Relaxed structures from a DFT study of interstitial N at the metastable form of the coincidence interface of IrAl(110) with O-terminated α-quartz SiO2(0001)

They can include metastable forms and reference structures, such as a clean host or a free molecule. Learned potentials proposed many of the starting structures, and made any amorphous part.

A slab (Al63Ir63NO72Si30), relaxed in r2SCAN with the first 38 atoms held:
229
Lattice="0 8.4671 0 -14.9678 0 0 0 0 36.99" pbc="T T F"
Si -12.256 1.557 15.006
Si -9.775 5.786 15.06
Si -14.774 5.717 15.226
Si -7.332 1.705 15.258
Si -2.222 1.683 15.301
Si -4.748 5.97 15.283
O -13.635 0.93 15.491
O -1.036 4.882 15.821
O -11.019 5.281 15.92
O -5.954 1.797 16.132
O -8.52 5.962 16.1
O -3.39 6.124 16.163
O -8.517 1.455 16.341
O -11.308 1.643 16.339
O -3.344 1.231 16.429
O -0.981 1.627 16.401
O -5.862 5.511 16.428
O -13.757 5.891 16.5
Al -14.227 0.885 17.113
Al -2.142 5.131 17.144
Al -4.931 0.855 17.307
Al -7.631 5.021 17.32
Al -10.831 0.613 17.726
Al -10.921 5.033 17.654
Al -1.972 0.691 17.846
Al -7.91 0.736 17.88
Al -13.835 4.81 17.919
Ir -12.252 2.88 18.032
Al -4.904 4.964 17.968
Ir -9.26 7.102 18.038
Ir -6.34 2.924 18.108
Ir -0.523 2.973 18.095
Ir -9.247 3.054 18.079
Ir -3.344 3.057 18.126
Ir -12.515 7.248 18.087
Ir -3.443 7.165 18.106
Ir -0.326 7.245 18.101
Ir -6.288 7.28 18.102
O -12.26 2.67 4.841
N -12.229 2.692 5.96
O -8.192 3.812 6.295
O -12.94 4.101 6.499
O -11.208 7.678 6.461
O -3.601 3.121 6.614
O -6.27 6.987 6.604
O -1.417 7.164 6.692
O -9.227 2.741 6.834
O -4.665 2.261 7.469
O -7.194 6.311 7.735
O -2.369 6.344 7.699
Si -8.465 3.727 7.892
Si -11.381 7.411 8.001
Si -12.798 4.433 8.066
Si -6.259 7.596 8.104
Si -3.789 3.424 8.192
O -12.037 5.886 8.271
Si -1.437 7.55 8.266
O -6.852 0.556 8.471
O -12.136 0.271 8.69
O -2.07 0.468 8.747
O -4.499 4.742 8.737
O -9.352 4.752 8.709
O -12.233 3.074 8.833
O -14.238 4.704 8.825
O -7.385 3.09 8.902
O -10.001 7.317 8.929
O -5.036 7.306 9.116
O -0.21 7.196 9.235
O -2.675 2.98 9.266
Si -12.04 1.633 9.568
Si -6.964 1.704 9.6
Si -9.515 6.01 9.709
Si -4.544 5.933 9.815
Si -2.147 1.59 9.905
Si -14.547 5.849 9.902
O -10.571 1.765 10.267
O -5.552 1.958 10.362
O -8.073 6.287 10.431
O -3.095 6.203 10.475
O -0.72 1.846 10.572
O -8.028 1.229 10.711
O -13.223 6.3 10.703
O -13.122 1.412 10.784
O -10.582 5.571 10.843
O -0.669 5.299 10.977
O -5.582 5.538 10.989
O -3.181 1.108 11.064
Si -9.494 1.357 11.373
Si -14.496 1.503 11.599
Si -4.654 1.464 11.611
Si -11.998 5.738 11.582
Si -7.081 5.709 11.562
Si -2.072 5.711 11.632
O -12.387 4.278 12.147
O -7.564 4.264 12.09
O -9.853 8.401 12.056
O -5.312 0.166 12.308
O -14.888 0.154 12.433
O -2.674 4.417 12.387
O -9.407 2.465 12.564
O -14.4 2.674 12.716
O -1.914 6.912 12.7
O -4.557 2.616 12.752
O -7.037 6.723 12.832
O -11.838 6.79 12.794
Si -8.524 3.631 13.222
Si -13.341 3.731 13.317
Si -10.796 7.913 13.271
Si -3.629 3.72 13.464
Si -6.191 7.933 13.461
Si -0.954 7.954 13.476
O -11.59 0.721 13.82
O -9.462 4.776 13.843
O -14.146 4.961 13.967
O -7.187 0.498 14.192
O -1.935 0.6 14.162
O -4.587 4.807 14.189
O -7.599 3.068 14.441
O -12.447 3.062 14.473
O -9.932 7.283 14.471
O -2.707 3.038 14.62
O -5.169 7.359 14.6
O -0.231 7.185 14.697
Ir -9.375 0.67 20.045
Al -13.836 2.77 19.976
Al -10.837 2.798 20.018
Ir -12.36 4.908 20.045
Al -10.864 7.023 19.957
Al -1.871 7.025 20.027
Ir -12.339 0.68 20.075
Ir -6.378 0.694 20.109
Ir -3.386 0.685 20.086
Ir -0.399 0.719 20.092
Al -7.86 2.808 20.061
Al -4.868 2.786 20.081
Al -1.899 2.819 20.116
Ir -9.377 4.924 20.072
Ir -6.382 4.921 20.092
Ir -3.37 4.942 20.133
Ir -0.377 4.912 20.078
Al -13.872 7.048 20.096
Al -7.86 7.017 20.052
Al -4.877 7.049 20.11
Al -13.841 0.696 22.132
Al -10.876 0.685 22.128
Al -7.878 0.686 22.139
Al -1.89 0.694 22.141
Al -13.862 4.915 22.119
Al -10.852 4.921 22.117
Al -7.891 4.924 22.14
Al -4.877 0.689 22.166
Ir -12.357 2.806 22.166
Ir -9.371 2.786 22.173
Ir -6.375 2.802 22.206
Ir -3.39 2.803 22.215
Ir -0.375 2.795 22.201
Al -4.883 4.925 22.15
Al -1.866 4.924 22.163
Ir -12.351 7.018 22.167
Ir -9.378 7.043 22.173
Ir -6.384 7.03 22.2
Ir -3.371 7.036 22.214
Ir -0.392 7.047 22.187
Ir -12.353 4.907 24.248
Ir -12.354 0.678 24.259
Ir -9.374 0.68 24.272
Ir -6.385 0.674 24.277
Ir -3.38 0.679 24.288
Ir -0.378 0.677 24.277
Al -13.85 2.796 24.305
Al -10.862 2.793 24.289
Al -7.871 2.797 24.278
Al -4.881 2.796 24.337
Al -1.879 2.797 24.3
Ir -9.374 4.914 24.258
Ir -6.383 4.919 24.276
Ir -3.381 4.911 24.28
Ir -0.375 4.915 24.272
Al -13.852 7.032 24.263
Al -10.864 7.038 24.287
Al -7.895 7.038 24.296
Al -4.88 7.035 24.294
Al -1.867 7.033 24.319
Ir -12.379 7.047 26.342
Al -13.852 0.697 26.4
Al -10.857 0.689 26.447
Al -7.873 0.68 26.432
Al -4.926 0.698 26.403
Al -1.852 0.675 26.39
Ir -12.338 2.78 26.362
Ir -9.332 2.796 26.358
Ir -6.408 2.801 26.39
Ir -3.359 2.79 26.415
Ir -0.404 2.815 26.396
Al -13.812 4.903 26.384
Al -10.874 4.916 26.381
Al -7.888 4.933 26.392
Al -4.882 4.911 26.383
Al -1.894 4.93 26.386
Ir -6.38 7.044 26.373
Ir -3.394 7.046 26.364
Ir -0.334 7.02 26.388
Ir -9.394 7.05 26.374
Ir -3.414 0.618 28.412
Ir -0.399 0.641 28.45
Ir -12.373 4.76 28.445
Ir -0.358 4.949 28.413
Ir -9.366 5.031 28.413
Ir -6.41 4.958 28.41
Ir -3.372 5.005 28.427
Ir -9.376 0.565 28.526
Ir -6.339 0.653 28.541
Ir -12.35 0.846 28.509
Al -1.837 7.039 28.547
Al -13.971 2.773 28.618
Al -10.676 2.862 28.584
Al -4.883 2.877 28.56
Al -11.054 6.961 28.574
Al -4.908 6.974 28.575
Al -7.844 7.059 28.636
Ir -7.931 2.758 28.829
Ir -1.9 2.792 28.842
Ir -13.742 7.098 28.796
Al -10.874 0.663 30.407
Al -1.987 0.988 30.418
Al -7.896 4.559 30.356
Al -1.897 4.614 30.368
Al -13.792 5.362 30.398
Al -4.829 0.647 30.492

A slab (Al63Ir63O72Si30), relaxed in r2SCAN with the first 38 atoms held:
228
Lattice="0 8.4671 0 -14.9678 0 0 0 0 36.99" pbc="T T F"
Si -12.256 1.557 15.006
Si -9.775 5.786 15.06
Si -14.774 5.717 15.226
Si -7.332 1.705 15.258
Si -2.222 1.683 15.301
Si -4.748 5.97 15.283
O -13.635 0.93 15.491
O -1.036 4.882 15.821
O -11.019 5.281 15.92
O -5.954 1.797 16.132
O -8.52 5.962 16.1
O -3.39 6.124 16.163
O -8.517 1.455 16.341
O -11.308 1.643 16.339
O -3.344 1.231 16.429
O -0.981 1.627 16.401
O -5.862 5.511 16.428
O -13.757 5.891 16.5
Al -14.227 0.885 17.113
Al -2.142 5.131 17.144
Al -4.931 0.855 17.307
Al -7.631 5.021 17.32
Al -10.831 0.613 17.726
Al -10.921 5.033 17.654
Al -1.972 0.691 17.846
Al -7.91 0.736 17.88
Al -13.835 4.81 17.919
Ir -12.252 2.88 18.032
Al -4.904 4.964 17.968
Ir -9.26 7.102 18.038
Ir -6.34 2.924 18.108
Ir -0.523 2.973 18.095
Ir -9.247 3.054 18.079
Ir -3.344 3.057 18.126
Ir -12.515 7.248 18.087
Ir -3.443 7.165 18.106
Ir -0.326 7.245 18.101
Ir -6.288 7.28 18.102
O -11.586 5.525 6.242
O -8.539 3.754 6.368
O -11.774 6.949 6.546
O -3.63 3.112 6.586
O -12.783 4.757 6.571
O -6.346 6.934 6.592
O -1.422 7.114 6.697
O -9.463 2.626 7.068
O -4.684 2.229 7.433
O -7.24 6.255 7.744
O -2.369 6.275 7.693
Si -8.57 3.634 7.976
Si -6.292 7.536 8.097
Si -3.812 3.384 8.17
Si -12.767 4.429 8.21
Si -11.435 7.182 8.16
Si -1.457 7.488 8.275
O -6.873 0.499 8.467
O -12.083 0.162 8.562
O -12.313 2.915 8.622
O -4.51 4.694 8.747
O -11.944 5.731 8.747
O -2.088 0.4 8.765
O -7.347 3.046 8.839
O -9.931 7.215 8.797
O -14.224 4.641 8.91
O -9.36 4.633 8.934
O -5.047 7.254 9.078
O -2.683 2.927 9.222
O -0.209 7.132 9.222
Si -12.059 1.533 9.474
Si -6.969 1.669 9.577
Si -4.55 5.9 9.808
Si -9.479 5.997 9.778
Si -2.166 1.554 9.897
Si -14.577 5.817 9.971
O -10.615 1.726 10.188
O -5.565 1.918 10.35
O -8.033 6.343 10.44
O -0.732 1.831 10.541
O -3.1 6.198 10.455
O -13.165 1.304 10.646
O -8.074 1.234 10.663
O -13.296 6.318 10.811
O -0.717 5.252 10.995
O -5.576 5.524 10.998
O -10.552 5.761 10.964
O -3.194 1.098 11.066
Si -9.534 1.367 11.335
Si -14.496 1.472 11.547
Si -4.671 1.446 11.613
Si -7.068 5.712 11.579
Si -2.113 5.705 11.645
Si -12.013 5.798 11.652
O -9.901 8.417 12.021
O -7.597 4.269 12.058
O -12.342 4.304 12.155
O -5.329 0.143 12.294
O -14.897 0.146 12.402
O -2.731 4.415 12.377
O -9.459 2.502 12.489
O -14.319 2.664 12.619
O -4.587 2.602 12.747
O -1.93 6.92 12.686
O -7.03 6.703 12.858
O -11.902 6.843 12.866
Si -8.552 3.63 13.199
Si -13.323 3.734 13.307
Si -10.796 7.933 13.284
Si -3.663 3.707 13.471
Si -6.189 7.927 13.475
Si -0.957 7.954 13.468
O -11.56 0.761 13.812
O -9.476 4.774 13.835
O -14.167 4.938 13.953
O -1.924 0.609 14.149
O -7.187 0.492 14.191
O -4.614 4.799 14.188
O -7.621 3.038 14.393
O -9.905 7.281 14.443
O -12.451 3.062 14.467
O -2.716 3.028 14.6
O -5.148 7.362 14.591
O -0.217 7.178 14.665
Ir -9.374 0.67 20.045
Al -13.835 2.768 19.976
Al -10.837 2.796 20.019
Ir -12.359 4.906 20.046
Al -10.863 7.021 19.957
Al -1.871 7.023 20.028
Ir -12.338 0.678 20.075
Ir -6.378 0.693 20.109
Ir -3.385 0.685 20.085
Ir -0.399 0.717 20.094
Al -7.859 2.807 20.062
Al -4.868 2.784 20.082
Al -1.897 2.817 20.117
Ir -9.376 4.923 20.072
Ir -6.381 4.92 20.092
Ir -3.37 4.94 20.134
Ir -0.376 4.912 20.078
Al -13.871 7.045 20.098
Al -7.86 7.015 20.054
Al -4.876 7.047 20.11
Al -13.84 0.694 22.133
Al -10.875 0.682 22.128
Al -7.877 0.684 22.14
Al -1.889 0.692 22.142
Al -13.862 4.912 22.12
Al -10.852 4.919 22.117
Al -7.89 4.922 22.141
Al -4.877 0.687 22.166
Ir -12.357 2.804 22.167
Ir -9.37 2.784 22.173
Ir -6.374 2.801 22.206
Ir -3.389 2.801 22.215
Ir -0.374 2.793 22.201
Al -4.882 4.923 22.151
Al -1.866 4.922 22.164
Ir -12.351 7.016 22.168
Ir -9.378 7.041 22.173
Ir -6.383 7.029 22.201
Ir -3.37 7.035 22.214
Ir -0.391 7.044 22.188
Ir -12.352 4.904 24.249
Ir -12.354 0.676 24.259
Ir -9.373 0.678 24.272
Ir -6.384 0.672 24.277
Ir -3.379 0.676 24.289
Ir -0.378 0.675 24.277
Al -13.85 2.794 24.306
Al -10.862 2.79 24.29
Al -7.871 2.795 24.279
Al -4.88 2.794 24.338
Al -1.879 2.794 24.3
Ir -9.373 4.912 24.258
Ir -6.382 4.916 24.277
Ir -3.38 4.908 24.28
Ir -0.374 4.913 24.273
Al -13.852 7.03 24.264
Al -10.864 7.035 24.288
Al -7.894 7.036 24.297
Al -4.879 7.032 24.294
Al -1.866 7.031 24.32
Ir -12.378 7.044 26.342
Al -13.851 0.694 26.401
Al -10.856 0.687 26.448
Al -7.873 0.678 26.433
Al -4.925 0.695 26.404
Al -1.851 0.672 26.391
Ir -12.338 2.777 26.363
Ir -9.332 2.794 26.358
Ir -6.407 2.798 26.39
Ir -3.358 2.788 26.415
Ir -0.404 2.813 26.397
Al -13.812 4.901 26.385
Al -10.873 4.913 26.382
Al -7.888 4.93 26.393
Al -4.881 4.908 26.383
Al -1.893 4.927 26.387
Ir -9.393 7.048 26.374
Ir -6.38 7.042 26.373
Ir -3.393 7.043 26.365
Ir -0.334 7.018 26.389
Ir -3.414 0.615 28.413
Ir -12.373 4.757 28.446
Ir -0.357 4.947 28.414
Ir -9.365 5.028 28.413
Ir -6.409 4.955 28.41
Ir -3.372 5.003 28.428
Ir -9.375 0.563 28.527
Ir -0.399 0.638 28.45
Ir -6.339 0.651 28.541
Ir -12.349 0.843 28.509
Al -1.837 7.036 28.548
Al -13.97 2.77 28.619
Al -10.675 2.859 28.584
Al -4.883 2.874 28.561
Al -11.054 6.959 28.575
Al -4.907 6.972 28.575
Al -7.843 7.056 28.636
Ir -7.931 2.756 28.83
Ir -1.9 2.79 28.843
Ir -13.741 7.095 28.797
Al -10.874 0.66 30.407
Al -1.987 0.985 30.418
Al -7.895 4.556 30.357
Al -1.896 4.611 30.368
Al -13.792 5.359 30.398
Al -4.829 0.644 30.492

A slab (Al63Ir63NO72Si30), relaxed in r2SCAN with the first 38 atoms held:
229
Lattice="0 8.4671 0 -14.9678 0 0 0 0 36.99" pbc="T T F"
Si -12.256 1.557 15.006
Si -9.775 5.786 15.06
Si -14.774 5.717 15.226
Si -7.332 1.705 15.258
Si -2.222 1.683 15.301
Si -4.748 5.97 15.283
O -13.635 0.93 15.491
O -1.036 4.882 15.821
O -11.019 5.281 15.92
O -5.954 1.797 16.132
O -8.52 5.962 16.1
O -3.39 6.124 16.163
O -8.517 1.455 16.341
O -11.308 1.643 16.339
O -3.344 1.231 16.429
O -0.981 1.627 16.401
O -5.862 5.511 16.428
O -13.757 5.891 16.5
Al -14.227 0.885 17.113
Al -2.142 5.131 17.144
Al -4.931 0.855 17.307
Al -7.631 5.021 17.32
Al -10.831 0.613 17.726
Al -10.921 5.033 17.654
Al -1.972 0.691 17.846
Al -7.91 0.736 17.88
Al -13.835 4.81 17.919
Ir -12.252 2.88 18.032
Al -4.904 4.964 17.968
Ir -9.26 7.102 18.038
Ir -6.34 2.924 18.108
Ir -0.523 2.973 18.095
Ir -9.247 3.054 18.079
Ir -3.344 3.057 18.126
Ir -12.515 7.248 18.087
Ir -3.443 7.165 18.106
Ir -0.326 7.245 18.101
Ir -6.288 7.28 18.102
O -0.882 0.875 4.966
N -1.391 0.779 5.957
O -8.88 2.991 6.487
O -3.347 4.017 6.532
O -11.397 7.233 6.52
O -1.925 4.03 6.577
O -6.12 7.163 6.556
O -1.112 7.708 6.563
O -14.639 2.296 7.346
O -7.186 6.47 7.547
O -9.767 2.228 7.599
O -12.23 6.371 7.601
Si -8.792 3.457 8.035
Si -2.782 4.434 8.08
Si -1.433 7.449 8.112
Si -11.343 7.645 8.083
Si -6.205 7.643 8.101
Si -14.023 3.265 8.327
O -2.173 5.98 8.26
O -6.756 0.629 8.463
O -9.403 4.832 8.54
O -12.038 0.491 8.648
O -2.166 0.318 8.758
O -14.574 4.687 8.768
O -4.218 4.71 8.882
O -7.518 3.098 8.953
O -2.293 3.094 8.957
O -10.039 7.344 8.99
O -0.101 7.27 9.066
O -12.689 2.989 9.188
O -5.059 7.268 9.157
Si -6.993 1.725 9.625
Si -2.072 1.657 9.672
Si -9.515 5.973 9.67
Si -12.096 1.609 9.801
Si -14.599 5.934 9.807
Si -4.51 5.916 9.883
O -0.605 1.779 10.412
O -10.626 1.915 10.396
O -5.644 2.023 10.437
O -13.115 6.182 10.404
O -8.089 6.252 10.381
O -8.1 1.163 10.659
O -3.214 6.346 10.749
O -10.579 5.473 10.777
O -3.149 1.406 10.892
O -5.633 5.442 10.943
O -13.083 1.111 10.986
O -0.657 5.53 11.009
Si -9.502 1.36 11.417
Si -12.018 5.674 11.473
Si -7.088 5.714 11.537
Si -14.551 1.405 11.604
Si -4.599 1.55 11.566
Si -2.087 5.753 11.72
O -9.933 8.389 12.007
O -12.47 4.258 12.088
O -7.603 4.303 12.119
O -5.168 0.203 12.294
O -0.056 0.091 12.421
O -2.585 4.356 12.369
O -9.34 2.411 12.636
O -14.445 2.633 12.667
O -11.901 6.774 12.653
O -7 6.811 12.733
O -4.535 2.64 12.771
O -1.964 6.806 12.932
Si -10.869 7.875 13.22
Si -8.509 3.634 13.265
Si -13.395 3.702 13.284
Si -6.12 7.983 13.406
Si -3.583 3.73 13.458
Si -0.996 7.917 13.555
O -11.632 0.676 13.823
O -9.492 4.748 13.86
O -14.179 4.937 13.957
O -7.134 0.547 14.139
O -1.968 0.583 14.186
O -4.539 4.83 14.172
O -12.46 3.041 14.414
O -9.978 7.243 14.4
O -7.581 3.102 14.488
O -2.681 3.046 14.63
O -5.179 7.352 14.588
O -0.175 7.215 14.748
Ir -9.375 0.671 20.045
Al -13.836 2.771 19.976
Al -10.837 2.798 20.019
Ir -12.359 4.908 20.045
Al -10.863 7.023 19.957
Al -1.87 7.026 20.027
Ir -12.338 0.68 20.075
Ir -6.378 0.695 20.109
Ir -3.385 0.685 20.086
Ir -0.399 0.719 20.092
Al -7.86 2.809 20.062
Al -4.867 2.786 20.081
Al -1.899 2.819 20.116
Ir -9.376 4.925 20.072
Ir -6.381 4.921 20.092
Ir -3.37 4.942 20.133
Ir -0.376 4.912 20.078
Al -13.872 7.048 20.096
Al -7.859 7.017 20.053
Al -4.877 7.049 20.11
Al -13.841 0.697 22.132
Al -10.876 0.685 22.127
Al -7.877 0.687 22.139
Al -1.89 0.694 22.141
Al -13.862 4.915 22.119
Al -10.852 4.922 22.116
Al -7.89 4.925 22.14
Al -4.877 0.69 22.166
Ir -12.357 2.807 22.166
Ir -9.37 2.787 22.172
Ir -6.374 2.803 22.206
Ir -3.389 2.804 22.215
Ir -0.375 2.796 22.201
Al -4.882 4.926 22.15
Al -1.866 4.925 22.163
Ir -12.351 7.018 22.167
Ir -9.378 7.044 22.173
Ir -6.384 7.031 22.201
Ir -3.37 7.037 22.214
Ir -0.392 7.048 22.187
Ir -12.352 4.908 24.248
Ir -12.354 0.679 24.259
Ir -9.373 0.682 24.271
Ir -6.384 0.675 24.277
Ir -3.379 0.68 24.289
Ir -0.378 0.679 24.277
Al -13.85 2.797 24.305
Al -10.862 2.794 24.289
Al -7.871 2.798 24.278
Al -4.881 2.797 24.338
Al -1.879 2.798 24.3
Ir -9.373 4.915 24.258
Ir -6.383 4.92 24.276
Ir -3.38 4.912 24.28
Ir -0.375 4.916 24.272
Al -13.852 7.033 24.263
Al -10.864 7.039 24.287
Al -7.894 7.039 24.296
Al -4.879 7.036 24.294
Al -1.867 7.035 24.319
Ir -12.379 7.048 26.342
Al -13.852 0.698 26.4
Al -10.857 0.691 26.447
Al -7.873 0.682 26.432
Al -4.926 0.699 26.403
Al -1.851 0.676 26.39
Ir -12.338 2.782 26.362
Ir -9.332 2.798 26.358
Ir -6.408 2.803 26.39
Ir -3.358 2.792 26.415
Ir -0.404 2.817 26.396
Al -13.812 4.905 26.384
Al -10.874 4.917 26.381
Al -7.888 4.934 26.392
Al -4.881 4.912 26.383
Al -1.893 4.931 26.387
Ir -6.38 7.046 26.373
Ir -3.393 7.047 26.364
Ir -0.334 7.022 26.388
Ir -9.393 7.052 26.374
Ir -3.414 0.619 28.412
Ir -0.399 0.643 28.45
Ir -12.373 4.762 28.445
Ir -9.366 5.033 28.413
Ir -6.409 4.959 28.41
Ir -3.372 5.007 28.427
Ir -0.357 4.951 28.413
Ir -9.375 0.567 28.526
Ir -6.339 0.655 28.541
Ir -12.35 0.848 28.509
Al -1.837 7.04 28.547
Al -13.97 2.775 28.618
Al -10.676 2.863 28.584
Al -4.883 2.879 28.56
Al -11.054 6.963 28.574
Al -4.908 6.976 28.575
Al -7.844 7.061 28.636
Ir -7.931 2.76 28.829
Ir -1.9 2.794 28.842
Ir -13.741 7.1 28.796
Al -10.874 0.665 30.406
Al -1.987 0.99 30.418
Al -7.896 4.561 30.356
Al -1.896 4.616 30.368
Al -13.792 5.364 30.398
Al -4.829 0.649 30.492

A slab (Al63Ir63O72Si30), relaxed in r2SCAN with the first 38 atoms held:
228
Lattice="0 8.4671 0 -14.9678 0 0 0 0 36.99" pbc="T T F"
Si -12.256 1.557 15.006
Si -9.775 5.786 15.06
Si -14.774 5.717 15.226
Si -7.332 1.705 15.258
Si -2.222 1.683 15.301
Si -4.748 5.97 15.283
O -13.635 0.93 15.491
O -1.036 4.882 15.821
O -11.019 5.281 15.92
O -5.954 1.797 16.132
O -8.52 5.962 16.1
O -3.39 6.124 16.163
O -8.517 1.455 16.341
O -11.308 1.643 16.339
O -3.344 1.231 16.429
O -0.981 1.627 16.401
O -5.862 5.511 16.428
O -13.757 5.891 16.5
Al -14.227 0.885 17.113
Al -2.142 5.131 17.144
Al -4.931 0.855 17.307
Al -7.631 5.021 17.32
Al -10.831 0.613 17.726
Al -10.921 5.033 17.654
Al -1.972 0.691 17.846
Al -7.91 0.736 17.88
Al -13.835 4.81 17.919
Ir -12.252 2.88 18.032
Al -4.904 4.964 17.968
Ir -9.26 7.102 18.038
Ir -6.34 2.924 18.108
Ir -0.523 2.973 18.095
Ir -9.247 3.054 18.079
Ir -3.344 3.057 18.126
Ir -12.515 7.248 18.087
Ir -3.443 7.165 18.106
Ir -0.326 7.245 18.101
Ir -6.288 7.28 18.102
O -2.153 7.739 6.44
O -8.884 2.974 6.497
O -3.302 3.975 6.537
O -11.395 7.258 6.503
O -1.894 3.998 6.596
O -6.135 7.153 6.557
O -0.761 7.701 6.557
O -14.757 2.25 7.462
O -9.761 2.213 7.617
O -12.236 6.391 7.568
O -7.187 6.469 7.57
Si -8.791 3.451 8.04
Si -2.774 4.42 8.097
Si -1.477 7.452 8.09
Si -11.343 7.654 8.071
Si -6.202 7.65 8.098
O -2.125 5.938 8.272
Si -14.066 3.246 8.367
O -6.753 0.636 8.46
O -9.409 4.825 8.541
O -12.043 0.489 8.652
O -2.134 0.343 8.76
O -14.564 4.7 8.765
O -4.226 4.728 8.852
O -7.514 3.104 8.958
O -2.306 3.106 9
O -10.042 7.341 8.976
O -5.048 7.282 9.149
O -0.146 7.278 9.08
O -12.7 2.982 9.184
Si -6.989 1.728 9.626
Si -2.055 1.664 9.69
Si -9.525 5.972 9.664
Si -12.1 1.609 9.803
Si -14.618 5.947 9.804
Si -4.516 5.92 9.87
O -0.601 1.803 10.447
O -10.628 1.916 10.394
O -5.638 2.021 10.439
O -13.133 6.201 10.407
O -8.104 6.252 10.386
O -8.099 1.166 10.657
O -3.217 6.335 10.739
O -10.596 5.48 10.767
O -3.143 1.391 10.901
O -5.643 5.445 10.924
O -13.078 1.112 10.997
O -0.659 5.517 11.015
Si -9.502 1.361 11.414
Si -12.033 5.683 11.466
Si -7.093 5.715 11.532
Si -14.542 1.404 11.623
Si -4.595 1.545 11.567
Si -2.09 5.75 11.716
O -9.933 8.391 12.006
O -12.479 4.264 12.084
O -7.6 4.302 12.12
O -5.168 0.2 12.295
O -0.051 0.085 12.429
O -2.59 4.356 12.373
O -9.339 2.412 12.634
O -14.434 2.623 12.694
O -11.904 6.776 12.653
O -6.999 6.809 12.73
O -4.534 2.635 12.773
O -1.972 6.809 12.925
Si -10.87 7.875 13.218
Si -8.508 3.634 13.264
Si -13.387 3.705 13.29
Si -6.121 7.981 13.405
Si -3.586 3.728 13.46
Si -1.001 7.914 13.553
O -11.631 0.675 13.825
O -9.49 4.748 13.862
O -14.173 4.938 13.961
O -7.135 0.545 14.141
O -1.97 0.583 14.186
O -4.542 4.827 14.175
O -12.448 3.045 14.419
O -9.979 7.243 14.399
O -7.58 3.102 14.488
O -2.683 3.047 14.634
O -5.181 7.352 14.589
O -0.185 7.212 14.751
Ir -9.375 0.67 20.045
Al -13.836 2.77 19.976
Al -10.837 2.797 20.019
Ir -12.359 4.908 20.045
Al -10.864 7.022 19.957
Al -1.87 7.025 20.027
Ir -12.338 0.679 20.075
Ir -6.378 0.694 20.109
Ir -3.385 0.684 20.086
Ir -0.399 0.719 20.092
Al -7.86 2.808 20.061
Al -4.867 2.785 20.081
Al -1.899 2.818 20.116
Ir -9.377 4.924 20.072
Ir -6.382 4.92 20.093
Ir -3.37 4.941 20.133
Ir -0.376 4.912 20.078
Al -13.872 7.047 20.096
Al -7.859 7.017 20.053
Al -4.877 7.048 20.11
Al -13.841 0.696 22.132
Al -10.876 0.684 22.127
Al -7.877 0.686 22.139
Al -1.89 0.693 22.141
Al -13.862 4.914 22.119
Al -10.852 4.921 22.117
Al -7.89 4.923 22.14
Al -4.877 0.689 22.166
Ir -12.357 2.806 22.166
Ir -9.37 2.786 22.172
Ir -6.375 2.802 22.206
Ir -3.389 2.803 22.215
Ir -0.375 2.795 22.201
Al -4.882 4.925 22.15
Al -1.866 4.924 22.163
Ir -12.351 7.017 22.167
Ir -9.378 7.043 22.173
Ir -6.384 7.03 22.201
Ir -3.371 7.036 22.214
Ir -0.392 7.046 22.187
Ir -12.352 4.906 24.248
Ir -12.354 0.678 24.259
Ir -9.373 0.68 24.271
Ir -6.385 0.673 24.277
Ir -3.38 0.679 24.289
Ir -0.378 0.677 24.277
Al -13.85 2.796 24.305
Al -10.862 2.792 24.289
Al -7.871 2.797 24.278
Al -4.881 2.796 24.338
Al -1.879 2.796 24.3
Ir -9.373 4.913 24.258
Ir -6.383 4.918 24.276
Ir -3.381 4.91 24.28
Ir -0.375 4.915 24.272
Al -13.852 7.032 24.263
Al -10.864 7.037 24.287
Al -7.894 7.038 24.296
Al -4.88 7.034 24.294
Al -1.867 7.033 24.319
Ir -12.379 7.047 26.342
Al -13.852 0.697 26.4
Al -10.857 0.689 26.447
Al -7.873 0.68 26.432
Al -4.926 0.697 26.403
Al -1.851 0.675 26.39
Ir -12.338 2.78 26.362
Ir -9.332 2.796 26.358
Ir -6.408 2.801 26.39
Ir -3.359 2.79 26.415
Ir -0.404 2.815 26.396
Al -13.812 4.903 26.384
Al -10.874 4.916 26.381
Al -7.888 4.932 26.392
Al -4.881 4.91 26.383
Al -1.893 4.93 26.386
Ir -9.393 7.05 26.374
Ir -6.38 7.044 26.373
Ir -3.394 7.046 26.364
Ir -0.334 7.02 26.388
Ir -3.414 0.617 28.412
Ir -0.399 0.641 28.45
Ir -12.373 4.76 28.445
Ir -0.358 4.949 28.413
Ir -9.366 5.031 28.413
Ir -6.409 4.957 28.41
Ir -3.372 5.005 28.427
Ir -9.375 0.565 28.526
Ir -6.339 0.653 28.541
Ir -12.35 0.845 28.509
Al -1.837 7.038 28.547
Al -13.97 2.773 28.618
Al -10.676 2.862 28.584
Al -4.883 2.877 28.56
Al -11.054 6.961 28.574
Al -4.908 6.974 28.575
Al -7.844 7.059 28.636
Ir -7.931 2.758 28.829
Ir -1.9 2.792 28.842
Ir -13.741 7.098 28.796
Al -10.874 0.663 30.406
Al -1.987 0.988 30.418
Al -7.896 4.559 30.356
Al -1.896 4.614 30.368
Al -13.792 5.362 30.398
Al -4.829 0.647 30.492
